Relaxed surfaces of Hf4ScN6 (Cmcm)

Miller indices refer to the conventional cell with roughly a = 3.1 Å, b = 10.5 Å, c = 16.1 Å. A slab's termination, or an adsorbate's site, needn't be the most stable one. Unless it was free, the lattice is the bulk crystal's, which may come from another functional.

A (001) slab (8 Hf, 12 N and 2 Sc atoms), relaxed in RPBE with the first 16 atoms held:
22
Lattice="3.1467 0 0 1.5734 5.3031 0 0 0 29.9201" pbc="T T F"
N 3.147 4.99 6.34
Hf 3.147 0.893 6.86
N 1.573 2.363 7.584
Hf 3.147 3.824 8.058
N 1.573 5.281 8.85
Hf 1.573 1.38 9.709
N 3.147 2.884 10.235
Hf 1.573 4.148 11.216
N 1.573 0.365 11.567
Sc 3.147 1.53 12.996
N 1.573 3.109 12.996
N 1.573 0.365 14.424
Hf 1.573 4.148 14.776
N 3.147 2.884 15.757
Hf 1.573 1.38 16.283
N 0 0 17.083
Hf 3.147 3.922 17.841
N 1.573 2.439 18.472
Hf 3.147 1.088 19.419
N 3.147 4.887 19.753
Sc 1.573 3.45 20.704
N 3.147 2.212 21.059

A (001) slab with CO added as an adsorbate (1 C, 16 Hf, 24 N, 1 O and 4 Sc atoms), relaxed in RPBE with the first 32 atoms held:
46
Lattice="1.5734 5.3031 0 -6.2935 0 0 0 0 29.9201" pbc="T T F"
N -3.147 4.99 6.34
N 0 4.99 6.34
Hf -3.147 0.893 6.86
Hf 0 0.893 6.86
N -4.72 2.363 7.584
N -1.573 2.363 7.584
Hf -3.147 3.824 8.058
Hf 0 3.824 8.058
N -4.72 5.281 8.85
N -1.573 5.281 8.85
Hf -4.72 1.38 9.709
Hf -1.573 1.38 9.709
N -3.147 2.884 10.235
N 0 2.884 10.235
Hf -4.72 4.148 11.216
Hf -1.573 4.148 11.216
N -4.72 0.365 11.567
N -1.573 0.365 11.567
Sc -3.147 1.53 12.996
Sc 0 1.53 12.996
N -4.72 3.109 12.996
N -1.573 3.109 12.996
N -4.72 0.365 14.424
N -1.573 0.365 14.424
Hf -4.72 4.148 14.776
Hf -1.573 4.148 14.776
N -3.147 2.884 15.757
N 0 2.884 15.757
Hf -4.72 1.38 16.283
Hf -1.573 1.38 16.283
N -3.147 0 17.083
N 0 0 17.083
Hf -0.008 3.918 17.845
Hf -3.13 3.91 17.864
N -1.584 2.402 18.38
N -4.713 2.455 18.52
Hf -3.149 1.052 19.356
Hf -0.032 1.167 19.438
N -3.195 4.883 19.744
N 0.063 4.894 19.735
Sc -4.739 3.499 20.632
N -0.055 2.345 21.053
Sc -1.496 3.845 21.05
N -3.135 2.224 21.364
C -3.068 0.926 21.583
O -2.966 0.133 22.578

A (001) slab with CO added as an adsorbate (1 C, 16 Hf, 24 N, 1 O and 4 Sc atoms), relaxed in RPBE with the first 34 atoms held:
46
Lattice="1.5734 5.3031 0 -6.2935 0 0 0 0 29.9201" pbc="T T F"
N -3.147 2.216 6.335
N 0 2.216 6.335
Sc -4.72 3.457 6.683
Sc -1.573 3.457 6.683
N -3.147 4.891 7.643
N 0 4.891 7.643
Hf -3.147 1.098 7.98
Hf 0 1.098 7.98
N -4.72 2.443 8.921
N -1.573 2.443 8.921
Hf -3.147 3.923 9.537
Hf 0 3.923 9.537
N -3.147 0 10.337
N 0 0 10.337
Hf -4.72 1.38 11.137
Hf -1.573 1.38 11.137
N -3.147 2.884 11.663
N 0 2.884 11.663
Hf -4.72 4.148 12.644
Hf -1.573 4.148 12.644
N -4.72 0.365 12.996
N -1.573 0.365 12.996
Sc -3.147 1.53 14.424
Sc 0 1.53 14.424
N -4.72 3.109 14.424
N -1.573 3.109 14.424
N -4.72 0.365 15.853
N -1.573 0.365 15.853
Hf -4.72 4.148 16.204
Hf -1.573 4.148 16.204
N -3.147 2.884 17.186
N 0 2.884 17.186
Hf -4.72 1.38 17.711
Hf -1.573 1.38 17.711
N -1.583 5.285 18.507
N -4.713 5.299 18.572
Hf -3.136 3.854 19.278
Hf -0.032 3.905 19.389
N -4.778 2.338 19.787
N -1.499 2.348 19.78
Hf -0.02 0.966 20.528
Hf -3.091 1.291 20.85
N -0.07 5.103 21.077
N -3.13 5.025 21.414
C -3.085 3.702 21.52
O -3.051 2.847 22.478

A (001) slab with CO added as an adsorbate (1 C, 16 Hf, 24 N, 1 O and 4 Sc atoms), relaxed in RPBE with the first 34 atoms held:
46
Lattice="1.5734 5.3031 0 -6.2935 0 0 0 0 29.9201" pbc="T T F"
N -3.147 2.216 6.335
N 0 2.216 6.335
Sc -4.72 3.457 6.683
Sc -1.573 3.457 6.683
N -3.147 4.891 7.643
N 0 4.891 7.643
Hf -3.147 1.098 7.98
Hf 0 1.098 7.98
N -4.72 2.443 8.921
N -1.573 2.443 8.921
Hf -3.147 3.923 9.537
Hf 0 3.923 9.537
N -3.147 0 10.337
N 0 0 10.337
Hf -4.72 1.38 11.137
Hf -1.573 1.38 11.137
N -3.147 2.884 11.663
N 0 2.884 11.663
Hf -4.72 4.148 12.644
Hf -1.573 4.148 12.644
N -4.72 0.365 12.996
N -1.573 0.365 12.996
Sc -3.147 1.53 14.424
Sc 0 1.53 14.424
N -4.72 3.109 14.424
N -1.573 3.109 14.424
N -4.72 0.365 15.853
N -1.573 0.365 15.853
Hf -4.72 4.148 16.204
Hf -1.573 4.148 16.204
N -3.147 2.884 17.186
N 0 2.884 17.186
Hf -4.72 1.38 17.711
Hf -1.573 1.38 17.711
N -1.572 5.267 18.519
N -4.721 5.294 18.562
Hf -3.131 3.845 19.36
Hf -0.015 3.847 19.354
N -4.723 2.378 19.814
N -1.571 2.381 19.818
Hf 0.002 0.909 20.553
Hf -3.147 0.946 20.683
N -3.161 5.002 21.075
N 0.013 4.997 21.075
C -3.138 2.042 22.808
O -3.131 2.558 23.834

A (001) slab (16 Hf, 24 N and 4 Sc atoms), relaxed in RPBE with the first 32 atoms held:
44
Lattice="1.5734 5.3031 0 -6.2935 0 0 0 0 29.9201" pbc="T T F"
N -3.147 4.99 6.34
N 0 4.99 6.34
Hf -3.147 0.893 6.86
Hf 0 0.893 6.86
N -4.72 2.363 7.584
N -1.573 2.363 7.584
Hf -3.147 3.824 8.058
Hf 0 3.824 8.058
N -4.72 5.281 8.85
N -1.573 5.281 8.85
Hf -4.72 1.38 9.709
Hf -1.573 1.38 9.709
N -3.147 2.884 10.235
N 0 2.884 10.235
Hf -4.72 4.148 11.216
Hf -1.573 4.148 11.216
N -4.72 0.365 11.567
N -1.573 0.365 11.567
Sc -3.147 1.53 12.996
Sc 0 1.53 12.996
N -4.72 3.109 12.996
N -1.573 3.109 12.996
N -4.72 0.365 14.424
N -1.573 0.365 14.424
Hf -4.72 4.148 14.776
Hf -1.573 4.148 14.776
N -3.147 2.884 15.757
N 0 2.884 15.757
Hf -4.72 1.38 16.283
Hf -1.573 1.38 16.283
N -3.147 0 17.083
N 0 0 17.083
Hf -3.147 3.925 17.841
Hf 0 3.925 17.841
N -4.72 2.44 18.474
N -1.573 2.44 18.475
Hf -3.147 1.093 19.42
Hf 0 1.093 19.42
N -3.147 4.892 19.753
N 0 4.892 19.753
Sc -4.72 3.455 20.706
Sc -1.573 3.455 20.706
N -3.147 2.217 21.06
N 0 2.217 21.06
